Relaxed point defects in BeP2 (C2/c)

Each is one defect in a periodic cell, named by the atoms that it adds and removes. Nearby atoms may have rearranged, and its site needn't be the most stable one. Unless it was free, the lattice is the bulk crystal's, which may come from another functional.

One Be vacancy (Be23P48, charge -2), loosely relaxed in r2SCAN:
71
Lattice="0 10.0396 0 -7.5346 0 -7.5195 -7.5255 5.0198 7.5161" pbc="T T T"
P -6.955 6.901 -6.918
P -5.704 3.16 -5.563
P -8.138 5.592 -5.602
P -8.156 10.711 -5.63
P -9.399 6.904 -4.397
P -6.91 9.384 -4.396
Be -9.41 1.892 -4.305
Be -4.457 6.854 -4.312
P -8.118 3.187 -3.206
Be -10.661 5.626 -3.212
P -5.725 5.593 -3.172
Be -8.144 8.146 -3.187
P -3.17 8.139 -3.163
Be -5.662 10.654 -3.214
P -10.659 10.688 -3.12
P -6.889 1.9 -1.93
P -1.924 1.896 -1.852
P -9.388 4.406 -1.907
P -4.421 4.381 -1.905
P -11.878 6.898 -1.906
P -6.918 6.884 -1.88
P -9.41 9.366 -1.882
P -4.392 9.457 -1.883
P -11.964 11.919 -1.845
Be -5.668 3.147 -0.6
P -0.608 3.135 -0.588
Be -8.143 5.626 -0.573
P -13.186 5.671 -0.628
P -3.147 5.653 -0.634
Be -10.685 8.169 -0.574
P -5.638 8.155 -0.604
Be -0.65 8.17 -0.572
P -8.163 10.683 -0.641
P -10.652 13.176 -0.602
Be -13.17 10.642 -0.53
Be -3.127 10.651 -0.548
Be -11.933 4.403 0.547
Be -6.915 9.432 0.542
P -4.411 1.896 0.6
P -6.892 4.376 0.625
Be -1.875 4.443 0.563
Be -14.388 6.916 0.6
P -9.425 6.891 0.593
Be -4.369 6.905 0.568
P -11.927 9.365 0.643
P -1.879 9.406 0.641
Be -9.402 11.904 0.574
P -13.144 13.162 1.843
P -3.089 3.134 1.858
P -10.652 5.578 1.88
P -5.643 5.688 1.877
P -8.122 8.151 1.851
P -3.195 8.175 1.908
P -5.653 10.627 1.882
P -10.68 10.702 1.873
P -8.193 13.173 1.9
P -4.391 4.374 3.123
P -11.906 6.898 3.122
P -9.429 9.391 3.118
Be -9.396 4.399 3.207
Be -6.921 6.892 3.179
Be -4.382 9.448 3.21
P -6.885 11.927 3.159
Be -10.672 8.162 4.333
Be -8.176 10.641 4.31
Be -5.623 13.185 4.342
P -8.152 5.664 4.399
P -5.662 8.152 4.363
P -6.9 4.354 5.642
P -6.899 9.456 5.641
P -9.376 11.924 5.617

One Be vacancy (Be23P48, charge -1, atomic moments summing to 0.6 μB), loosely relaxed in r2SCAN:
71
Lattice="0 10.0396 0 -7.5346 0 -7.5195 -7.5255 5.0198 7.5161" pbc="T T T"
P -6.948 6.901 -6.923
P -5.708 3.161 -5.593
P -8.162 5.608 -5.648
P -8.148 10.717 -5.632
P -9.387 6.895 -4.379
P -6.911 9.388 -4.393
Be -9.39 1.912 -4.307
Be -4.468 6.847 -4.332
P -8.098 3.202 -3.175
Be -10.661 5.619 -3.209
P -3.186 8.13 -3.16
Be -8.139 8.154 -3.181
Be -5.662 10.655 -3.215
P -5.721 5.602 -3.137
P -10.644 10.704 -3.122
P -6.873 1.893 -1.915
P -1.928 1.887 -1.858
P -4.42 4.347 -1.897
P -9.395 4.412 -1.887
P -11.877 6.903 -1.912
P -6.931 6.893 -1.856
P -9.405 9.373 -1.883
P -4.392 9.453 -1.879
P -11.962 11.924 -1.85
Be -5.67 3.138 -0.583
P -0.614 3.127 -0.605
Be -8.147 5.623 -0.555
P -13.184 5.675 -0.64
P -3.16 5.655 -0.642
Be -10.684 8.172 -0.59
P -5.629 8.158 -0.594
Be -0.657 8.177 -0.595
Be -13.168 10.643 -0.551
Be -3.125 10.648 -0.553
P -8.163 10.686 -0.638
P -10.655 13.17 -0.596
Be -11.936 4.41 0.544
Be -6.911 9.436 0.548
P -4.406 1.886 0.609
P -6.894 4.373 0.641
Be -1.888 4.416 0.552
Be -14.393 6.915 0.59
P -9.432 6.902 0.6
Be -4.365 6.899 0.583
P -11.928 9.368 0.636
P -1.868 9.404 0.65
Be -9.403 11.901 0.582
P -8.12 8.153 1.85
P -13.149 13.173 1.839
P -3.09 3.131 1.859
P -10.663 5.59 1.876
P -5.643 5.687 1.883
P -3.178 8.17 1.907
P -5.647 10.621 1.885
P -10.683 10.694 1.871
P -8.199 13.17 1.906
P -4.39 4.372 3.126
P -11.918 6.908 3.124
P -9.427 9.389 3.118
Be -9.411 4.397 3.21
Be -6.92 6.895 3.181
Be -4.368 9.45 3.217
P -6.883 11.924 3.16
Be -10.668 8.156 4.323
Be -8.174 10.637 4.303
Be -5.623 13.184 4.337
P -8.158 5.662 4.387
P -5.658 8.157 4.359
P -6.899 4.358 5.634
P -6.901 9.456 5.637
P -9.379 11.913 5.611

One P vacancy (Be24P47, charge +1), relaxed in r2SCAN:
71
Lattice="0 10.0396 0 -7.5346 0 -7.5195 -7.5255 5.0198 7.5161" pbc="T T T"
P -5.658 3.159 -5.609
P -8.162 5.579 -5.645
P -7.219 9.427 -4.737
P -4.397 1.85 -4.374
Be -6.885 4.413 -4.317
P -9.395 6.84 -4.333
Be -4.444 6.909 -4.338
Be -9.628 2.035 -4.191
Be -5.798 10.648 -3.318
P -8.164 3.132 -3.161
Be -10.691 5.591 -3.2
Be -8.14 8.181 -3.237
P -3.171 8.157 -3.162
P -5.647 5.669 -3.125
P -10.679 10.639 -3.116
P -6.876 1.86 -1.921
P -9.42 4.425 -1.875
P -4.391 4.359 -1.88
P -11.884 6.898 -1.901
P -6.93 6.932 -1.872
P -9.403 9.351 -1.887
P -4.397 9.464 -1.89
P -11.966 11.923 -1.861
P -1.914 1.858 -1.848
P -13.171 5.617 -0.651
Be -5.652 3.12 -0.593
P -0.633 3.14 -0.616
Be -8.134 5.635 -0.564
P -3.139 5.672 -0.637
Be -10.676 8.156 -0.576
P -5.612 8.156 -0.601
Be -13.154 10.621 -0.573
P -8.167 10.667 -0.639
P -10.646 13.15 -0.602
Be -0.662 8.227 -0.495
Be -3.027 10.657 -0.477
Be -14.198 7.097 0.384
Be -11.936 4.375 0.549
Be -1.902 4.414 0.549
Be -6.911 9.421 0.547
P -4.397 1.847 0.612
P -6.869 4.374 0.621
P -9.427 6.897 0.601
Be -4.326 6.923 0.58
P -11.886 9.41 0.629
P -14.456 11.884 0.564
Be -9.38 11.906 0.574
P -1.52 9.506 1.074
P -3.128 3.148 1.842
P -13.226 13.178 1.808
P -10.672 5.583 1.867
P -5.635 5.705 1.87
P -8.129 8.154 1.859
P -5.653 10.599 1.891
P -10.667 10.727 1.884
P -8.185 13.18 1.891
P -3.068 8.18 1.951
P -4.428 4.378 3.127
P -9.436 9.391 3.135
P -6.889 11.917 3.149
Be -9.403 4.404 3.199
Be -6.927 6.884 3.175
Be -4.38 9.397 3.21
Be -10.67 8.142 4.338
Be -8.184 10.661 4.319
Be -5.644 13.171 4.337
P -8.149 5.65 4.387
P -5.669 8.13 4.357
P -6.922 4.335 5.643
P -6.891 9.451 5.621
P -9.372 11.972 5.64

One P vacancy (Be24P47, charge -1), loosely relaxed in r2SCAN:
71
Lattice="0 10.0396 0 -7.5346 0 -7.5195 -7.5255 5.0198 7.5161" pbc="T T T"
P -6.928 6.916 -6.905
P -5.705 3.144 -5.598
P -8.171 5.619 -5.618
P -8.163 10.717 -5.616
Be -4.393 6.893 -4.371
P -6.932 9.418 -4.351
Be -9.412 1.863 -4.269
P -4.407 1.881 -4.34
Be -6.911 4.41 -4.283
P -9.405 6.936 -4.341
Be -10.683 5.629 -3.214
P -8.116 3.099 -3.098
P -5.626 5.673 -3.14
Be -8.203 8.235 -3.097
P -10.624 10.634 -3.063
Be -5.725 10.711 -3.124
P -1.92 1.882 -1.873
P -9.398 4.428 -1.908
P -4.375 4.371 -1.888
P -11.899 6.889 -1.915
P -6.953 6.91 -1.885
P -4.388 9.477 -1.902
P -11.959 11.909 -1.88
P -6.912 1.881 -1.713
P -9.411 9.433 -1.673
P -0.611 3.128 -0.605
Be -5.632 3.177 -0.621
P -13.183 5.637 -0.649
Be -8.151 5.623 -0.561
P -3.142 5.689 -0.645
Be -10.721 8.143 -0.621
P -5.66 8.184 -0.641
Be -0.647 8.172 -0.574
P -10.602 13.118 -0.641
Be -13.165 10.653 -0.544
Be -3.121 10.651 -0.55
Be -9.294 11.798 0.409
Be -11.91 4.378 0.546
Be -6.911 9.428 0.542
P -4.39 1.921 0.582
P -6.868 4.384 0.605
Be -1.895 4.422 0.56
Be -14.407 6.881 0.58
P -9.463 6.896 0.569
Be -4.386 6.92 0.573
P -11.927 9.367 0.623
P -1.869 9.406 0.643
P -8.143 8.166 1.805
P -5.655 10.648 1.841
P -10.622 10.699 1.804
P -8.183 13.125 1.818
P -3.081 3.124 1.881
P -10.678 5.601 1.882
P -5.648 5.694 1.876
P -3.181 8.17 1.905
P -13.151 13.191 1.875
P -4.393 4.379 3.118
P -9.421 9.394 3.099
P -6.883 11.93 3.134
Be -9.394 4.392 3.16
Be -6.919 6.906 3.159
Be -4.367 9.448 3.215
Be -10.652 8.167 4.323
Be -8.165 10.644 4.293
P -10.677 13.176 4.345
Be -5.624 13.185 4.326
P -8.146 5.657 4.367
P -5.665 8.156 4.35
P -6.908 4.341 5.626
P -6.898 9.458 5.632
P -9.357 11.938 5.604

One P vacancy (Be24P47, charge -3), loosely relaxed in r2SCAN:
71
Lattice="0 10.0396 0 -7.5346 0 -7.5195 -7.5255 5.0198 7.5161" pbc="T T T"
Be -6.941 1.864 -6.925
P -7.633 5.758 -6.572
P -5.692 3.156 -5.655
P -8.178 10.69 -5.585
Be -6.941 4.638 -4.623
Be -4.433 6.99 -4.395
P -6.862 9.402 -4.384
Be -9.459 1.905 -4.319
P -9.477 6.945 -4.269
P -8.169 3.25 -3.255
Be -10.716 5.671 -3.194
P -5.687 5.735 -3.216
Be -8.178 8.199 -3.209
Be -5.665 10.674 -3.213
P -10.705 10.723 -3.069
P -6.864 1.968 -1.958
P -4.432 4.388 -1.954
P -1.909 1.816 -1.893
P -9.434 4.457 -1.903
P -11.905 6.88 -1.889
P -6.959 6.938 -1.885
P -9.396 9.408 -1.889
P -4.37 9.462 -1.878
P -12.05 11.912 -1.752
P -3.171 5.649 -0.663
P -8.154 10.761 -0.658
P -0.651 3.093 -0.64
Be -5.642 3.166 -0.615
Be -8.143 5.637 -0.571
P -13.211 5.668 -0.575
Be -10.664 8.174 -0.609
P -5.623 8.16 -0.604
P -10.672 13.208 -0.587
Be -3.059 10.588 -0.533
Be -13.395 10.539 -0.417
Be -0.552 7.811 -0.226
Be -1.798 4.464 0.448
Be -6.886 9.489 0.53
P -4.34 1.918 0.585
P -6.884 4.373 0.616
Be -11.901 4.479 0.602
P -9.396 6.936 0.606
Be -4.354 6.911 0.592
P -11.907 9.392 0.596
Be -9.401 11.94 0.567
P -1.817 9.296 0.692
P -3.041 3.209 1.842
P -13.132 13.255 1.784
P -10.626 5.629 1.886
P -5.636 5.68 1.879
P -8.08 8.181 1.857
P -10.678 10.721 1.863
P -5.624 10.672 1.875
P -8.2 13.186 1.895
P -3.199 8.165 1.983
P -4.398 4.371 3.136
P -11.905 6.921 3.133
P -9.415 9.407 3.109
Be -9.378 4.405 3.216
Be -6.903 6.841 3.19
Be -4.385 9.467 3.213
P -6.889 11.941 3.156
P -5.642 8.114 4.319
Be -10.646 8.155 4.314
Be -8.16 10.634 4.317
P -8.099 5.563 4.433
P -10.649 13.164 4.373
Be -5.627 13.18 4.376
P -6.894 9.391 5.608
P -9.338 11.901 5.663
P -6.886 4.252 5.772

One interstitial Be atom (Be25P48, charge -2), loosely relaxed in r2SCAN:
73
Lattice="0 10.0396 0 -7.5346 0 -7.5195 -7.5255 5.0198 7.5161" pbc="T T T"
P -8.036 5.516 -5.728
P -8.201 10.698 -5.659
P -6.128 2.55 -5.054
Be -9.425 1.909 -4.362
Be -4.409 6.917 -4.354
P -9.412 6.952 -4.35
P -6.921 9.413 -4.396
P -4.267 1.791 -4.255
Be -6.91 4.411 -4.252
Be -10.683 5.68 -3.202
Be -8.146 8.192 -3.193
P -3.162 8.173 -3.156
Be -5.653 10.618 -3.165
P -10.641 10.72 -3.157
P -8.209 3.184 -3.142
P -5.62 5.666 -3.135
P -6.869 1.91 -1.898
P -1.887 1.898 -1.864
P -4.381 4.355 -1.883
P -11.896 6.939 -1.912
P -6.938 6.906 -1.875
P -9.377 9.402 -1.911
P -11.935 12.009 -1.938
P -9.443 4.475 -1.847
P -4.401 9.445 -1.842
Be -5.67 3.165 -0.575
P -13.187 5.68 -0.628
Be -8.15 5.658 -0.552
P -3.136 5.677 -0.632
P -5.639 8.13 -0.583
Be -10.675 8.225 -0.625
Be -0.66 8.19 -0.579
P -8.167 10.722 -0.627
Be -3.114 10.656 -0.563
Be -13.104 10.764 -0.641
P -10.673 13.201 -0.594
P -0.497 3.234 -0.489
Be -1.877 4.437 0.547
Be -6.916 9.449 0.547
P -11.832 9.555 0.495
P -4.399 1.908 0.586
Be -11.939 4.435 0.555
P -6.893 4.406 0.634
Be -14.449 6.829 0.602
Be -4.377 6.893 0.586
P -9.43 6.951 0.57
P -1.92 9.369 0.642
P -14.42 11.962 0.557
Be -9.391 11.951 0.578
Be -13.75 9.06 1.073
P -3.102 3.175 1.841
P -10.657 10.762 1.845
P -10.631 5.608 1.863
P -5.65 5.727 1.875
P -8.134 8.192 1.857
P -3.222 8.158 1.924
P -5.642 10.645 1.871
P -13.153 13.205 1.852
P -8.186 13.194 1.896
P -4.394 4.424 3.112
P -9.44 9.433 3.116
P -6.882 11.95 3.143
Be -9.382 4.425 3.199
Be -6.93 6.927 3.17
Be -4.376 9.462 3.197
Be -10.611 8.175 4.348
P -5.676 8.191 4.338
Be -8.168 10.662 4.29
Be -5.624 13.24 4.299
P -8.154 5.687 4.369
P -6.901 4.381 5.629
P -6.866 9.516 5.623
P -9.367 11.937 5.601

One interstitial Be atom (Be25P48, charge -4), loosely relaxed in r2SCAN:
73
Lattice="0 10.0396 0 -7.5346 0 -7.5195 -7.5255 5.0198 7.5161" pbc="T T T"
Be -6.46 4.994 -6.319
P -8.171 10.68 -5.669
P -6.072 2.895 -5.456
P -8.48 5.242 -5.337
Be -9.381 1.878 -4.381
P -4.413 1.905 -4.361
P -6.889 9.4 -4.405
P -9.43 6.906 -4.288
Be -4.375 6.933 -4.347
Be -6.962 4.347 -4.167
Be -10.71 5.659 -3.153
P -5.627 5.657 -3.168
Be -8.114 8.165 -3.198
P -10.595 10.68 -3.202
Be -5.661 10.654 -3.209
P -8.189 3.105 -3.11
P -11.883 11.947 -1.963
P -6.86 1.861 -1.863
P -1.931 1.875 -1.91
P -4.39 4.329 -1.893
P -11.921 6.933 -1.872
P -6.921 6.894 -1.882
P -9.39 9.351 -1.911
P -4.384 9.474 -1.872
P -9.418 4.454 -1.84
Be -13.001 10.744 -0.683
Be -5.676 3.128 -0.57
P -0.598 3.168 -0.576
P -13.223 5.66 -0.621
Be -8.14 5.654 -0.551
P -3.138 5.652 -0.637
P -5.622 8.141 -0.585
Be -0.605 8.143 -0.582
Be -10.717 8.244 -0.574
Be -3.121 10.639 -0.56
P -8.158 10.665 -0.61
P -10.653 13.189 -0.585
Be -1.934 4.352 0.547
Be -11.904 4.476 0.548
Be -14.505 6.816 0.545
P -14.196 12.049 0.457
P -4.443 1.85 0.598
P -6.873 4.405 0.629
Be -4.362 6.884 0.572
P -9.422 6.964 0.568
P -1.888 9.342 0.615
Be -6.919 9.406 0.559
Be -9.347 11.951 0.566
P -11.848 9.564 0.657
P -3.102 3.112 1.839
P -13.045 13.258 1.842
P -10.652 5.658 1.859
P -5.631 5.723 1.871
P -3.173 8.116 1.902
P -8.127 8.182 1.868
P -5.662 10.584 1.875
P -10.576 10.819 1.881
P -8.172 13.19 1.886
P -4.376 4.398 3.115
Be -9.393 4.429 3.178
Be -6.913 6.917 3.167
P -9.412 9.434 3.15
Be -4.36 9.421 3.193
P -6.868 11.927 3.16
P -8.144 5.669 4.342
Be -10.658 8.168 4.306
P -5.667 8.176 4.338
Be -8.141 10.656 4.334
Be -5.608 13.199 4.302
P -10.662 13.196 4.365
P -6.909 4.346 5.602
P -9.35 11.925 5.619
P -6.842 9.503 5.664

One interstitial Be atom (Be25P48, charge -1, atomic moments summing to 0.4 μB), loosely relaxed in r2SCAN:
73
Lattice="0 10.0396 0 -7.5346 0 -7.5195 -7.5255 5.0198 7.5161" pbc="T T T"
P -8.08 5.568 -5.694
P -8.199 10.7 -5.658
P -6.161 2.538 -5.033
Be -9.425 1.908 -4.357
P -9.391 6.925 -4.36
Be -4.407 6.918 -4.352
P -6.916 9.411 -4.407
P -4.28 1.797 -4.267
Be -6.919 4.422 -4.235
Be -10.678 5.657 -3.205
Be -8.133 8.187 -3.199
Be -5.649 10.612 -3.166
P -10.646 10.721 -3.153
P -8.211 3.181 -3.13
P -5.619 5.674 -3.13
P -6.863 1.906 -1.898
P -4.382 4.357 -1.879
P -11.883 6.941 -1.916
P -6.938 6.911 -1.87
P -9.383 9.403 -1.912
P -11.943 12.011 -1.934
P -1.89 1.903 -1.846
P -9.444 4.47 -1.839
P -4.399 9.442 -1.843
Be -5.672 3.168 -0.573
P -13.178 5.687 -0.642
P -3.134 5.679 -0.642
P -5.635 8.132 -0.582
Be -10.677 8.227 -0.62
Be -0.665 8.193 -0.59
P -8.162 10.716 -0.634
Be -13.109 10.767 -0.644
P -10.675 13.195 -0.592
Be -8.151 5.662 -0.548
Be -3.12 10.654 -0.549
Be -11.94 4.434 0.55
Be -1.877 4.438 0.542
Be -6.911 9.449 0.543
P -11.84 9.556 0.5
P -4.401 1.911 0.588
P -6.894 4.408 0.633
Be -14.445 6.835 0.594
Be -4.376 6.887 0.581
P -9.429 6.957 0.574
P -1.917 9.368 0.643
Be -9.387 11.948 0.575
P -14.43 11.974 0.558
Be -13.732 9.055 1.119
P -3.096 3.169 1.841
P -10.657 10.766 1.847
P -13.145 13.203 1.849
P -10.636 5.611 1.857
P -5.648 5.723 1.871
P -3.204 8.141 1.915
P -8.129 8.191 1.852
P -5.638 10.643 1.87
P -8.185 13.199 1.894
P -4.393 4.419 3.105
P -9.44 9.43 3.108
P -6.878 11.948 3.141
Be -9.384 4.43 3.199
Be -6.924 6.93 3.17
Be -4.371 9.458 3.199
Be -10.616 8.187 4.348
P -5.665 8.188 4.346
Be -8.169 10.664 4.285
Be -5.624 13.238 4.295
P -8.145 5.694 4.382
P -10.686 13.197 4.359
P -6.898 4.382 5.625
P -6.871 9.512 5.616
P -9.365 11.94 5.593
P -8.058 8.227 6.976

One interstitial P atom (Be24P49, charge +1), loosely relaxed in r2SCAN:
73
Lattice="0 10.0396 0 -7.5346 0 -7.5195 -7.5255 5.0198 7.5161" pbc="T T T"
P -7.581 5.062 -5.985
P -5.615 3.071 -5.587
P -8.158 10.748 -5.635
P -6.917 9.433 -4.385
Be -9.423 1.903 -4.34
Be -4.387 6.901 -4.32
P -9.627 7.214 -4.279
Be -6.748 4.304 -4.207
P -8.168 3.139 -3.151
Be -10.709 5.657 -3.22
Be -5.646 10.665 -3.199
P -5.627 5.695 -3.115
P -3.153 8.164 -3.144
Be -8.143 8.252 -3.149
P -10.652 10.73 -3.13
P -6.864 1.893 -1.891
P -4.411 4.353 -1.892
P -9.401 4.477 -1.902
P -11.902 6.929 -1.907
P -6.968 6.919 -1.875
P -9.418 9.42 -1.863
P -4.401 9.462 -1.877
P -11.931 11.964 -1.885
Be -13.076 10.585 -0.661
Be -5.679 3.171 -0.578
Be -8.145 5.646 -0.557
P -13.186 5.677 -0.629
P -3.168 5.663 -0.618
Be -10.678 8.171 -0.581
P -5.66 8.168 -0.617
P -8.17 10.717 -0.619
Be -3.149 10.695 -0.584
P -10.642 13.209 -0.617
Be -0.752 8.118 -0.484
Be -1.913 4.283 0.427
Be -11.912 4.439 0.541
P -4.421 1.923 0.599
P -6.902 4.399 0.63
Be -14.403 6.905 0.572
P -9.422 6.914 0.595
Be -4.408 6.945 0.59
P -11.892 9.39 0.646
Be -6.926 9.452 0.553
P -14.248 11.914 0.587
Be -9.396 11.948 0.57
P -1.942 9.486 0.681
P -1.434 6.611 1.316
P -3.098 3.154 1.864
P -10.622 5.581 1.877
P -5.655 5.71 1.871
P -8.12 8.16 1.856
P -3.408 8.412 1.943
P -10.658 10.726 1.872
P -5.706 10.699 1.883
P -13.096 13.223 1.909
P -8.217 13.21 1.893
P -4.409 4.404 3.115
P -9.417 9.409 3.111
Be -9.384 4.403 3.202
P -11.838 6.866 3.16
Be -6.924 6.889 3.178
P -6.921 11.984 3.153
Be -4.512 9.599 3.266
Be -10.635 8.174 4.32
Be -8.178 10.661 4.293
Be -5.641 13.209 4.345
P -8.132 5.624 4.382
P -5.691 8.172 4.352
P -9.446 6.875 5.591
P -6.928 9.45 5.617
P -9.388 11.913 5.609
P -6.916 4.34 5.692
P -8.156 8.082 6.86

One interstitial P atom (Be24P49, charge -1), loosely relaxed in r2SCAN:
73
Lattice="0 10.0396 0 -7.5346 0 -7.5195 -7.5255 5.0198 7.5161" pbc="T T T"
P -7.686 6.121 -7.203
P -5.729 3.16 -5.584
P -8.152 10.732 -5.626
P -8.37 5.417 -5.373
P -5.464 8.374 -5.413
Be -9.41 1.888 -4.344
P -4.396 1.916 -4.341
P -9.466 6.948 -4.258
Be -4.42 6.907 -4.272
P -6.962 9.472 -4.282
Be -6.897 4.386 -4.211
P -3.17 8.17 -3.158
P -10.631 10.701 -3.161
P -8.177 3.118 -3.099
Be -10.733 5.635 -3.15
P -5.665 5.687 -3.088
Be -8.17 8.189 -3.117
Be -5.678 10.704 -3.136
P -1.932 1.901 -1.863
P -9.43 4.438 -1.856
P -4.403 4.385 -1.851
P -11.916 6.911 -1.878
P -9.441 9.397 -1.851
P -4.392 9.472 -1.866
P -11.953 11.898 -1.901
P -6.882 1.906 -1.831
P -6.957 6.926 -1.823
P -0.63 3.141 -0.601
P -13.227 5.688 -0.635
P -3.139 5.684 -0.614
Be -10.73 8.207 -0.555
P -5.632 8.173 -0.577
Be -0.629 8.201 -0.563
Be -13.171 10.643 -0.554
P -8.197 10.696 -0.591
P -10.692 13.184 -0.587
Be -5.672 3.163 -0.543
Be -8.17 5.652 -0.526
Be -3.11 10.643 -0.531
P -13.711 12.688 0.286
P -4.438 1.864 0.619
Be -1.972 4.342 0.576
P -6.912 4.392 0.642
Be -11.901 4.508 0.571
Be -14.43 6.918 0.577
Be -4.371 6.907 0.588
P -9.429 6.977 0.613
Be -6.93 9.453 0.562
Be -9.432 11.935 0.596
P -11.956 9.431 0.676
P -1.843 9.392 0.665
P -3.148 3.101 1.868
P -10.652 5.675 1.876
P -5.659 5.699 1.881
P -8.122 8.216 1.863
P -3.178 8.166 1.919
P -5.679 10.616 1.899
P -10.699 10.741 1.913
P -8.217 13.192 1.913
P -4.42 4.382 3.134
Be -6.927 6.923 3.137
P -9.429 9.432 3.145
Be -9.423 4.444 3.196
Be -4.376 9.439 3.207
P -6.904 11.942 3.161
P -8.17 5.726 4.331
P -5.659 8.13 4.318
Be -8.172 10.668 4.327
Be -5.648 13.201 4.341
Be -10.664 8.195 4.354
P -6.96 4.41 5.583
P -6.865 9.439 5.597
P -9.367 11.981 5.618

One interstitial P atom (Be24P49, charge -3), loosely relaxed in r2SCAN:
73
Lattice="0 10.0396 0 -7.5346 0 -7.5195 -7.5255 5.0198 7.5161" pbc="T T T"
P -7.976 3.114 -5.759
P -8.17 10.588 -5.653
P -8.211 5.704 -5.601
Be -9.421 1.881 -4.4
Be -6.896 4.455 -4.336
Be -4.394 6.891 -4.339
P -9.487 6.993 -4.307
P -6.894 9.327 -4.347
P -8.2 3.164 -3.151
Be -10.701 5.642 -3.192
Be -5.645 10.632 -3.22
P -5.635 5.663 -3.127
Be -8.161 8.159 -3.144
P -10.665 10.7 -3.147
P -6.83 1.896 -1.926
P -4.404 4.326 -1.889
P -11.889 6.921 -1.923
P -6.962 6.874 -1.857
P -9.407 9.386 -1.891
P -4.406 9.445 -1.873
P -11.959 11.945 -1.866
P -1.96 1.854 -1.826
P -9.453 4.488 -1.811
P -13.174 5.609 -0.661
Be -5.7 3.143 -0.593
P -3.155 5.652 -0.64
P -5.655 8.125 -0.596
Be -0.66 8.147 -0.593
Be -10.679 8.185 -0.604
Be -13.132 10.678 -0.559
P -8.147 10.713 -0.647
P -10.669 13.163 -0.578
Be -8.153 5.647 -0.531
Be -3.156 10.62 -0.528
Be -6.938 9.422 0.544
P -4.503 1.84 0.572
Be -11.933 4.392 0.565
P -6.899 4.398 0.636
Be -1.898 4.424 0.58
Be -14.353 6.809 0.582
P -9.439 6.912 0.577
Be -4.404 6.867 0.586
P -1.942 9.296 0.615
P -11.846 9.45 0.612
Be -9.371 11.932 0.579
P -14.408 11.978 0.578
P -3.199 3.132 1.829
P -8.145 8.167 1.848
P -10.613 5.559 1.863
P -5.685 5.715 1.895
P -13.133 8.126 1.911
P -3.271 8.152 1.906
P -5.699 10.584 1.887
P -10.621 10.744 1.885
P -13.109 13.184 1.872
P -8.187 13.187 1.892
P -4.46 4.404 3.146
P -9.421 9.398 3.137
P -6.895 11.927 3.146
Be -9.378 4.408 3.197
P -11.773 6.81 3.205
Be -6.944 6.922 3.185
Be -4.396 9.458 3.19
P -5.657 8.183 4.316
Be -8.16 10.661 4.276
Be -5.657 13.181 4.339
P -8.169 5.683 4.4
Be -10.617 8.131 4.363
P -10.676 13.174 4.357
P -6.819 9.559 5.538
P -6.938 4.325 5.63
P -9.371 11.907 5.601
P -8.054 8.19 6.924

One interstitial P atom (Be24P49, charge +2, atomic moments summing to 0.5 μB), relaxed in r2SCAN:
73
Lattice="0 10.0396 0 -7.5346 0 -7.5195 -7.5255 5.0198 7.5161" pbc="T T T"
P -8.191 5.669 -5.673
P -8.178 10.571 -5.678
P -7.749 2.722 -5.18
P -9.418 6.931 -4.363
P -6.908 9.352 -4.388
Be -9.56 1.862 -4.331
Be -6.883 4.546 -4.309
Be -4.406 6.905 -4.349
Be -10.709 5.645 -3.233
Be -8.153 8.156 -3.172
Be -5.683 10.66 -3.244
P -5.617 5.691 -3.101
P -10.687 10.661 -3.097
P -8.172 3.15 -3.015
P -6.84 1.856 -1.861
P -1.931 1.877 -1.873
P -4.394 4.343 -1.881
P -11.889 6.928 -1.93
P -9.404 9.378 -1.87
P -4.414 9.458 -1.902
P -11.973 11.948 -1.869
P -9.479 4.486 -1.836
P -6.953 6.905 -1.848
P -13.164 5.643 -0.682
P -3.163 5.68 -0.656
Be -5.667 3.161 -0.571
Be -10.674 8.153 -0.596
P -5.642 8.161 -0.613
Be -0.652 8.158 -0.621
Be -13.172 10.664 -0.578
P -8.17 10.68 -0.614
Be -3.161 10.653 -0.582
P -10.672 13.159 -0.584
Be -8.143 5.642 -0.533
Be -1.913 4.435 0.53
Be -14.399 6.874 0.452
P -4.433 1.881 0.597
Be -11.935 4.415 0.55
P -6.905 4.375 0.637
P -9.42 6.918 0.597
Be -4.402 6.887 0.564
P -1.96 9.325 0.579
Be -6.917 9.426 0.556
P -11.846 9.471 0.583
Be -9.374 11.935 0.584
P -14.444 11.955 0.576
P -3.154 3.166 1.827
P -13.132 13.175 1.836
P -10.646 5.591 1.859
P -5.667 5.701 1.861
P -3.223 8.135 1.899
P -13.078 8.165 1.876
P -8.119 8.159 1.852
P -5.662 10.622 1.876
P -10.635 10.738 1.882
P -8.197 13.182 1.903
P -4.435 4.397 3.118
P -9.412 9.398 3.115
Be -9.395 4.412 3.201
P -11.854 6.881 3.16
Be -6.93 6.901 3.173
Be -4.4 9.438 3.195
P -6.889 11.927 3.15
Be -10.636 8.18 4.33
P -5.676 8.163 4.343
Be -8.174 10.655 4.291
P -10.69 13.185 4.345
Be -5.645 13.192 4.319
P -8.155 5.672 4.376
P -6.92 4.355 5.615
P -6.896 9.472 5.613
P -9.384 11.928 5.59
P -8.162 8.18 6.868
